Relaxed structures from a DFT study of an adatom of C on free-standing monolayer 2H-WSe2

They can include metastable forms and reference structures, such as a clean host or a free molecule. Learned potentials proposed many of the starting structures, and made any amorphous part.

A slab (CSe72W36, charge -1, net moment 1 μB), relaxed in rev-vdW-DF2:
109
Lattice="19.8263 0 0 -9.9132 17.1701 0 0 0 19" pbc="T T F"
Se -0.001 2.002 7.448
Se -8.194 16.177 7.622
Se 8.194 16.179 7.623
Se 3.282 1.922 7.787
Se 6.603 1.905 7.791
Se 9.913 1.906 7.803
Se 13.223 1.905 7.792
Se 16.544 1.923 7.787
Se -1.662 4.718 7.827
Se 1.662 4.717 7.828
Se 4.961 4.776 7.787
Se 8.26 4.768 7.802
Se 11.566 4.768 7.802
Se 14.866 4.777 7.787
Se -3.3 7.633 7.795
Se 0 7.613 7.798
Se 3.3 7.633 7.795
Se 6.605 7.634 7.805
Se 9.913 7.632 7.8
Se 13.221 7.634 7.805
Se -4.956 10.494 7.803
Se -1.652 10.489 7.809
Se 1.652 10.489 7.809
Se 4.956 10.495 7.803
Se 8.256 10.493 7.793
Se 11.571 10.493 7.793
Se 9.913 13.346 7.768
Se -6.616 13.357 7.783
Se -3.309 13.359 7.802
Se 0 13.355 7.805
Se 3.309 13.359 7.802
Se 6.617 13.358 7.783
Se -4.963 16.229 7.78
Se -1.654 16.217 7.803
Se 1.654 16.217 7.803
Se 4.963 16.229 7.78
W 0.001 0.11 9.029
W -1.477 2.712 9.438
W 1.476 2.71 9.438
W -8.286 14.348 9.434
W 8.286 14.349 9.434
W -6.666 17.153 9.43
W 6.666 17.154 9.43
W 6.596 0.002 9.475
W 9.913 -0.001 9.484
W 13.23 0.002 9.475
W 4.968 2.884 9.467
W 8.255 2.856 9.48
W 11.572 2.856 9.48
W 14.858 2.884 9.467
W 0 5.703 9.47
W 3.333 5.732 9.478
W 6.605 5.722 9.48
W 9.913 5.725 9.481
W 13.221 5.722 9.481
W 16.494 5.732 9.479
W -4.948 8.587 9.485
W -1.648 8.573 9.484
W 1.648 8.573 9.484
W 4.948 8.588 9.485
W 8.262 8.589 9.479
W 11.565 8.589 9.48
W 0 11.449 9.486
W 9.913 11.447 9.464
W -6.613 11.458 9.476
W -3.309 11.45 9.484
W 3.309 11.451 9.483
W 6.613 11.459 9.476
W -4.973 14.324 9.466
W -1.655 14.31 9.483
W 1.655 14.311 9.483
W 4.973 14.325 9.466
C -0.001 0.106 11.107
Se 3.263 1.907 11.108
Se 16.564 1.907 11.108
Se -1.648 4.691 11.109
Se 1.648 4.69 11.108
Se -6.641 13.39 11.139
Se 6.641 13.391 11.139
Se 9.913 13.365 11.125
Se -5.006 16.237 11.138
Se 5.005 16.237 11.138
Se 6.592 1.906 11.157
Se 9.913 1.909 11.16
Se 13.235 1.906 11.157
Se 4.956 4.766 11.165
Se 8.259 4.767 11.159
Se 11.567 4.767 11.16
Se 14.87 4.766 11.165
Se -3.298 7.627 11.172
Se 0 7.599 11.162
Se 3.298 7.627 11.172
Se 6.609 7.633 11.159
Se 9.913 7.634 11.161
Se 13.218 7.633 11.16
Se -4.963 10.502 11.163
Se -1.654 10.489 11.161
Se 1.654 10.489 11.161
Se 4.963 10.502 11.162
Se 8.264 10.503 11.155
Se 11.562 10.503 11.155
Se -3.324 13.368 11.156
Se 0 13.358 11.164
Se 3.324 13.368 11.155
Se -1.663 16.219 11.16
Se 1.663 16.219 11.16
Se -8.259 16.216 11.29
Se 8.258 16.216 11.291
Se -0.001 1.984 11.552
